Relaxed surfaces of Pt3Te4 (R-3m)

Miller indices refer to the conventional cell with roughly a = 4.0 Å, c = 35.4 Å. A slab's termination, or an adsorbate's site, needn't be the most stable one. Unless it was free, the lattice is the bulk crystal's, which may come from another functional.

A (0001) slab with O2H added as an adsorbate (1 H, 2 O, 9 Pt and 12 Te atoms), relaxed in RPBE with the first 12 atoms held:
24
Lattice="0 6.9266 0 -5.9986 3.4633 0 0 0 23.6688" pbc="T T F"
Te 0 0 5.831
Te -2 3.463 5.831
Te -3.999 6.927 5.831
Pt -2 1.154 7.087
Pt -3.999 4.618 7.087
Pt 0 4.618 7.087
Pt -3.999 2.309 8.613
Pt 0 2.309 8.613
Pt -2 5.772 8.613
Te 0 0 9.86
Te -2 3.463 9.86
Te -3.999 6.927 9.86
Te -1.82 1.083 12.865
Te -3.905 4.573 12.973
Te -5.893 8.045 12.993
Pt -3.867 2.259 14.318
Pt -5.918 5.727 14.387
Pt -1.909 5.756 14.368
Te -1.946 3.444 15.785
Te -3.923 6.918 15.777
Te -5.985 3.457 15.878
O -1.184 1.102 17.409
O -1.559 7.203 18.552
H -0.873 0.539 19.196

A (0001) slab (9 Pt and 12 Te atoms), relaxed in RPBE with the first 9 atoms held:
21
Lattice="0 6.9266 0 -5.9986 3.4633 0 0 0 23.6688" pbc="T T F"
Te 0 0 5.838
Te -2 3.463 5.838
Te -3.999 6.927 5.838
Pt -3.999 2.309 7.264
Pt 0 2.309 7.264
Pt -2 5.772 7.264
Te -2 1.154 8.687
Te -3.999 4.618 8.687
Te 0 4.618 8.687
Te -5.998 3.465 11.756
Te -1.999 3.465 11.756
Te -3.998 6.928 11.756
Pt -3.998 2.311 13.02
Pt -5.998 5.774 13.02
Pt -1.999 5.774 13.02
Pt -1.998 1.156 14.548
Pt -3.998 4.62 14.548
Pt -5.998 8.083 14.548
Te -5.998 3.465 15.809
Te -1.999 3.465 15.809
Te -3.998 6.928 15.809

A (0001) slab with H added as an adsorbate (1 H, 9 Pt and 12 Te atoms), relaxed in RPBE with the first 12 atoms held:
22
Lattice="0 6.9266 0 -5.9986 3.4633 0 0 0 23.6688" pbc="T T F"
Te 0 0 5.839
Te -2 3.463 5.839
Te -3.999 6.927 5.839
Pt -3.999 2.309 7.265
Pt 0 2.309 7.265
Pt -2 5.772 7.265
Te -2 1.154 8.687
Te -3.999 4.618 8.687
Te 0 4.618 8.687
Te 0 0 11.309
Te -2 3.463 11.309
Te -3.999 6.927 11.309
Pt -4.035 2.33 12.563
Pt -5.99 5.762 12.622
Pt -1.987 5.77 12.622
H -3.438 1.985 14.098
Pt -3.966 4.604 14.145
Pt -5.97 8.059 14.145
Pt -1.965 1.135 14.239
Te -5.963 3.442 15.454
Te -1.913 3.524 15.505
Te -4.008 6.822 15.505

A (0001) slab with H added as an adsorbate (1 H, 9 Pt and 12 Te atoms), relaxed in RPBE with the first 12 atoms held:
22
Lattice="0 6.9266 0 -5.9986 3.4633 0 0 0 23.6688" pbc="T T F"
Te 0 0 5.839
Te -2 3.463 5.839
Te -3.999 6.927 5.839
Pt -3.999 2.309 7.265
Pt 0 2.309 7.265
Pt -2 5.772 7.265
Te -2 1.154 8.687
Te -3.999 4.618 8.687
Te 0 4.618 8.687
Te 0 0 11.309
Te -2 3.463 11.309
Te -3.999 6.927 11.309
Pt -3.994 2.307 12.589
Pt 0 2.314 12.589
Pt -2.005 5.77 12.589
Pt -2.062 1.193 14.128
Pt 0 4.544 14.126
Pt -3.936 4.656 14.128
Te 0 -0.001 15.186
Te -1.999 3.465 15.444
Te -3.999 6.928 15.444
H 0 0.005 16.913

A (0001) slab with OH added as an adsorbate (1 H, 1 O, 9 Pt and 12 Te atoms), relaxed in RPBE with the first 12 atoms held:
23
Lattice="0 6.9266 0 -5.9986 3.4633 0 0 0 23.6688" pbc="T T F"
Te 0 0 5.839
Te -2 3.463 5.839
Te -3.999 6.927 5.839
Pt -3.999 2.309 7.265
Pt 0 2.309 7.265
Pt -2 5.772 7.265
Te -2 1.154 8.687
Te -3.999 4.618 8.687
Te 0 4.618 8.687
Te 0 0 11.309
Te -2 3.463 11.309
Te -3.999 6.927 11.309
Pt -5.995 5.771 12.59
Pt -2.005 5.775 12.594
Pt -3.997 9.232 12.591
Pt -1.936 1.19 14.141
Pt -3.997 4.547 14.141
Pt -0.062 4.652 14.128
Te -4.011 6.936 15.135
Te -5.996 10.385 15.449
Te -1.995 3.465 15.452
O -4.193 7.056 17.178
H -3.415 6.623 17.575

A (0001) slab with OH added as an adsorbate (1 H, 1 O, 9 Pt and 12 Te atoms), relaxed in RPBE with the first 12 atoms held:
23
Lattice="0 6.9266 0 -5.9986 3.4633 0 0 0 23.6688" pbc="T T F"
Te 0 0 5.831
Te -2 3.463 5.831
Te -3.999 6.927 5.831
Pt -2 1.154 7.087
Pt -3.999 4.618 7.087
Pt 0 4.618 7.087
Pt -3.999 2.309 8.613
Pt 0 2.309 8.613
Pt -2 5.772 8.613
Te 0 0 9.86
Te -2 3.463 9.86
Te -3.999 6.927 9.86
Te -1.789 7.95 12.86
Te -3.879 4.53 13.012
Te -5.871 8.032 12.996
Pt -3.834 9.133 14.326
Pt -5.909 5.697 14.379
Pt -1.892 5.727 14.401
Te -1.921 3.401 15.789
Te -3.928 6.881 15.787
Te -0.021 0.016 15.934
O -1.38 7.561 17.438
H -0.858 1.11 18.11

A (0001) slab with OH added as an adsorbate (1 H, 1 O, 9 Pt and 12 Te atoms), relaxed in RPBE with the first 9 atoms held:
23
Lattice="0 6.9266 0 -5.9986 3.4633 0 0 0 23.6688" pbc="T T F"
Te 0 0 5.838
Te -2 3.463 5.838
Te -3.999 6.927 5.838
Pt -3.999 2.309 7.264
Pt 0 2.309 7.264
Pt -2 5.772 7.264
Te -2 1.154 8.687
Te -3.999 4.618 8.687
Te 0 4.618 8.687
Te -0.001 6.87 13.239
Te -1.998 3.4 13.322
Te -3.993 6.87 13.322
Pt -5.993 5.693 14.555
Pt -1.978 5.72 14.555
Pt -4.021 9.191 14.558
Pt -3.917 4.604 16.11
Pt -5.996 7.93 16.11
Pt -2.08 8.07 16.097
Te -0.011 6.874 17.051
Te -1.998 3.402 17.447
Te -3.995 6.869 17.447
O -0.187 6.971 19.089
H -5.423 9.973 19.483

A (0001) slab (9 Pt and 12 Te atoms), relaxed in RPBE with the first 9 atoms held:
21
Lattice="0 6.9266 0 -5.9986 3.4633 0 0 0 23.6688" pbc="T T F"
Te 0 0 5.838
Te -2 3.463 5.838
Te -3.999 6.927 5.838
Pt -3.999 2.309 7.264
Pt 0 2.309 7.264
Pt -2 5.772 7.264
Te -2 1.154 8.687
Te -3.999 4.618 8.687
Te 0 4.618 8.687
Te -1.999 3.406 13.326
Te -3.998 6.869 13.326
Te -5.998 10.332 13.303
Pt -5.998 5.706 14.578
Pt -1.992 5.719 14.578
Pt -4.005 9.182 14.578
Pt -3.991 4.564 16.108
Pt -5.998 8.015 16.108
Pt -2.006 8.027 16.108
Te -1.999 3.406 17.376
Te -3.998 6.869 17.376
Te -5.998 10.332 17.354

A (0001) slab with C added as an adsorbate (1 C, 9 Pt and 12 Te atoms), relaxed in RPBE with the first 12 atoms held:
22
Lattice="0 6.9266 0 -5.9986 3.4633 0 0 0 23.6688" pbc="T T F"
Te 0 0 5.831
Te -2 3.463 5.831
Te -3.999 6.927 5.831
Pt -2 1.154 7.087
Pt -3.999 4.618 7.087
Pt 0 4.618 7.087
Pt -3.999 2.309 8.613
Pt 0 2.309 8.613
Pt -2 5.772 8.613
Te 0 0 9.86
Te -2 3.463 9.86
Te -3.999 6.927 9.86
Te -4.06 4.602 12.947
Te -0.036 4.607 13.103
Te -2.19 1.277 13.23
Pt -2.185 5.82 14.398
Pt -0.013 2.259 14.467
Pt -4.208 9.295 14.659
Te -0.306 6.956 15.908
C -0.762 3.086 16.154
Te -2.668 3.905 16.279
Te -4.861 7.2 16.611

A (0001) slab with C added as an adsorbate (1 C, 9 Pt and 12 Te atoms), relaxed in RPBE with the first 12 atoms held:
22
Lattice="0 6.9266 0 -5.9986 3.4633 0 0 0 23.6688" pbc="T T F"
Te 0 0 5.831
Te -2 3.463 5.831
Te -3.999 6.927 5.831
Pt -2 1.154 7.087
Pt -3.999 4.618 7.087
Pt 0 4.618 7.087
Pt -3.999 2.309 8.613
Pt 0 2.309 8.613
Pt -2 5.772 8.613
Te 0 0 9.86
Te -2 3.463 9.86
Te -3.999 6.927 9.86
Te 0 4.53 12.913
Te -3.941 4.218 13.086
Te -2.058 7.681 13.086
Pt 0 2.138 14.183
Pt -2.012 5.337 14.571
Pt -3.986 8.8 14.571
C 0 1.36 16.075
Te -1.843 2.78 16.079
Te -4.156 6.244 16.079
Te 0 6.143 16.262

A (0001) slab with C added as an adsorbate (1 C, 9 Pt and 12 Te atoms), relaxed in RPBE with the first 12 atoms held:
22
Lattice="0 6.9266 0 -5.9986 3.4633 0 0 0 23.6688" pbc="T T F"
Te 0 0 5.839
Te -2 3.463 5.839
Te -3.999 6.927 5.839
Pt -3.999 2.309 7.265
Pt 0 2.309 7.265
Pt -2 5.772 7.265
Te -2 1.154 8.687
Te -3.999 4.618 8.687
Te 0 4.618 8.687
Te 0 0 11.309
Te -2 3.463 11.309
Te -3.999 6.927 11.309
Pt -0.025 2.33 12.588
Pt -1.962 5.794 12.585
Pt -3.993 9.204 12.588
Pt -3.994 4.621 13.909
Pt -0.008 4.627 14.161
Pt -1.995 8.069 14.161
Te -2.03 3.446 15.518
Te -4.03 6.909 15.518
Te -0.058 6.893 15.631
C -4.105 4.557 15.904

A (0001) slab with C added as an adsorbate (1 C, 9 Pt and 12 Te atoms), relaxed in RPBE with the first 12 atoms held:
22
Lattice="0 6.9266 0 -5.9986 3.4633 0 0 0 23.6688" pbc="T T F"
Te 0 0 5.839
Te -2 3.463 5.839
Te -3.999 6.927 5.839
Pt -3.999 2.309 7.265
Pt 0 2.309 7.265
Pt -2 5.772 7.265
Te -2 1.154 8.687
Te -3.999 4.618 8.687
Te 0 4.618 8.687
Te 0 0 11.309
Te -2 3.463 11.309
Te -3.999 6.927 11.309
Pt -3.999 2.309 12.436
Pt 0 2.309 12.737
Pt -2 5.772 12.737
Pt -2.192 1.265 14.326
Pt -3.999 4.396 14.326
Pt -5.806 8.192 14.326
C -3.999 2.309 14.362
Te -0.256 0.148 15.672
Te -1.744 3.611 15.672
Te -3.999 6.631 15.672

A (0001) slab (3 Pt and 4 Te atoms), relaxed in RPBE with the first 3 atoms held:
7
Lattice="3.9961 0 0 -1.998 3.4607 0 0 0 23.647" pbc="T T F"
Te 1.998 1.154 9.936
Te 0 0 12.538
Pt 0 2.307 13.785
Te 0 0 7.083
Pt 0 2.307 8.511
Pt 1.998 1.154 15.313
Te 0 0 16.572

A (0001) slab with H added as an adsorbate (1 H, 9 Pt and 12 Te atoms), relaxed in RPBE with the first 9 atoms held:
22
Lattice="0 6.9214 0 -5.9941 3.4607 0 0 0 23.647" pbc="T T F"
Te 0 0 5.833
Te -1.998 3.461 5.833
Te -3.996 6.921 5.833
Pt -3.996 2.307 7.261
Pt 0 2.307 7.261
Pt -1.998 5.768 7.261
Te -1.998 1.154 8.686
Te -3.996 4.614 8.686
Te 0 4.614 8.686
Te -0.068 0.039 11.903
Te -1.988 3.514 11.971
Te -4.037 6.886 11.971
Pt -4.073 2.351 13.149
Pt -0.032 2.299 13.272
Pt -2.007 5.8 13.272
H -3.5 2.02 14.703
Pt -3.987 4.612 14.776
Pt -5.988 8.068 14.776
Pt -2.018 1.165 14.867
Te -0.006 0.003 16.068
Te -1.939 3.54 16.145
Te -4.035 6.831 16.145

A (0001) slab with H added as an adsorbate (1 H, 9 Pt and 12 Te atoms), relaxed in RPBE with the first 9 atoms held:
22
Lattice="0 6.9214 0 -5.9941 3.4607 0 0 0 23.647" pbc="T T F"
Te 0 0 5.833
Te -1.998 3.461 5.833
Te -3.996 6.921 5.833
Pt -3.996 2.307 7.261
Pt 0 2.307 7.261
Pt -1.998 5.768 7.261
Te -1.998 1.154 8.686
Te -3.996 4.614 8.686
Te 0 4.614 8.686
Te 0 0 13.146
Te -1.998 3.461 13.221
Te -3.996 6.921 13.221
Pt -4.006 2.313 14.455
Pt 0 2.295 14.455
Pt -1.988 5.774 14.455
Pt -2.076 1.198 15.998
Pt 0 4.524 15.998
Pt -3.918 4.659 15.998
Te 0 0 17.026
Te -1.998 3.461 17.34
Te -3.996 6.921 17.34
H 0 0 18.753

A (0001) slab with O added as an adsorbate (1 O, 9 Pt and 12 Te atoms), relaxed in RPBE with the first 9 atoms held:
22
Lattice="0 6.9214 0 -5.9941 3.4607 0 0 0 23.647" pbc="T T F"
Te 0 0 5.833
Te -1.998 3.461 5.833
Te -3.996 6.921 5.833
Pt -3.996 2.307 7.261
Pt 0 2.307 7.261
Pt -1.998 5.768 7.261
Te -1.998 1.154 8.686
Te -3.996 4.614 8.686
Te 0 4.614 8.686
Te 0 0 13.428
Te -1.998 3.461 13.42
Te -3.996 6.921 13.42
Pt -4.002 2.31 14.678
Pt 0 2.3 14.678
Pt -1.992 5.771 14.678
Pt -2.037 1.176 16.214
Pt -3.957 4.637 16.214
Pt 0 4.569 16.214
Te 0 0 17.354
Te -1.998 3.461 17.518
Te -3.996 6.921 17.518
O 0 0 19.194

A (0001) slab with O added as an adsorbate (1 O, 9 Pt and 12 Te atoms), relaxed in RPBE with the first 12 atoms held:
22
Lattice="0 6.9214 0 -5.9941 3.4607 0 0 0 23.647" pbc="T T F"
Te 0 0 5.825
Te -1.998 3.461 5.825
Te -3.996 6.921 5.825
Pt -1.998 1.154 7.084
Pt -3.996 4.614 7.084
Pt 0 4.614 7.084
Pt -3.996 2.307 8.612
Pt 0 2.307 8.612
Pt -1.998 5.768 8.612
Te 0 0 9.859
Te -1.998 3.461 9.859
Te -3.996 6.921 9.859
Te -1.979 1.143 13.02
Te -4.015 4.603 13.02
Te 0 4.636 13.02
Pt -3.97 2.292 14.462
Pt 0 2.338 14.462
Pt -2.024 5.753 14.462
Te 0 0 15.765
Te -1.998 3.461 15.895
Te -3.996 6.921 15.895
O 0 0 17.608

A (0001) slab with H added as an adsorbate (1 H, 9 Pt and 12 Te atoms), relaxed in RPBE with the first 12 atoms held:
22
Lattice="0 6.9214 0 -5.9941 3.4607 0 0 0 23.647" pbc="T T F"
Te 0 0 5.834
Te -1.998 3.461 5.834
Te -3.996 6.921 5.834
Pt -3.996 2.307 7.261
Pt 0 2.307 7.261
Pt -1.998 5.768 7.261
Te -1.998 1.154 8.686
Te -3.996 4.614 8.686
Te 0 4.614 8.686
Te 0 0 11.288
Te -1.998 3.461 11.288
Te -3.996 6.921 11.288
Pt -4.032 2.328 12.545
Pt -5.986 5.758 12.604
Pt -1.985 5.766 12.604
H -3.436 1.984 14.08
Pt -3.963 4.6 14.128
Pt -5.965 8.053 14.128
Pt -1.964 1.134 14.222
Te -5.958 3.44 15.44
Te -1.912 3.521 15.49
Te -4.005 6.817 15.49

A (0001) slab with H added as an adsorbate (1 H, 9 Pt and 12 Te atoms), relaxed in RPBE with the first 12 atoms held:
22
Lattice="0 6.9214 0 -5.9941 3.4607 0 0 0 23.647" pbc="T T F"
Te 0 0 5.834
Te -1.998 3.461 5.834
Te -3.996 6.921 5.834
Pt -3.996 2.307 7.261
Pt 0 2.307 7.261
Pt -1.998 5.768 7.261
Te -1.998 1.154 8.686
Te -3.996 4.614 8.686
Te 0 4.614 8.686
Te 0 0 11.288
Te -1.998 3.461 11.288
Te -3.996 6.921 11.288
Pt -3.991 2.305 12.571
Pt 0 2.312 12.571
Pt -2.003 5.766 12.571
Pt -2.061 1.192 14.111
Pt 0 4.541 14.109
Pt -3.933 4.653 14.111
Te 0 0 15.171
Te -1.998 3.462 15.429
Te -3.996 6.923 15.429
H 0 0.007 16.898
